Relaxed structures: Fm-3m Al(110) on Pm-3m Ca3SnO(110)

3 cells of Al(110) on 1 of Ca3SnO(110), with [1-1-2] along [001]; the film is strained by −1.3% and −1.3% in the plane and +1.5% along its normal. The learned potential PET-MAD placed the film on the substrate, for up to three pairs of terminations. DFT then relaxed up to 6 Å on each side of the interface, with the rest of the substrate held and the rest of the film rigid, and the same atoms of each slab alone.

The strained slab of Fm-3m Al(110) alone (Al27), relaxed in r2SCAN+rVV10:
27
Lattice="4.8088 0 0 0 6.8006 0 0 0 25.6" pbc="T T F"
Al 2.903 1.443 7.081
Al 4.506 3.71 7.081
Al 1.3 5.977 7.081
Al 0.499 1.444 8.442
Al 2.102 3.71 8.442
Al 3.705 5.977 8.442
Al 2.903 1.444 9.909
Al 4.506 3.711 9.909
Al 1.301 5.978 9.909
Al 0.5 1.445 11.321
Al 2.103 3.712 11.321
Al 3.706 5.979 11.321
Al 2.905 1.446 12.793
Al 4.508 3.713 12.793
Al 1.302 5.98 12.793
Al 0.5 1.446 14.246
Al 2.103 3.713 14.246
Al 3.706 5.979 14.246
Al 2.906 1.444 15.638
Al 4.508 3.711 15.638
Al 1.303 5.978 15.638
Al 0.498 1.439 17.113
Al 2.101 3.706 17.113
Al 3.704 5.973 17.113
Al 2.901 1.44 18.466
Al 4.504 3.706 18.466
Al 1.298 5.973 18.466
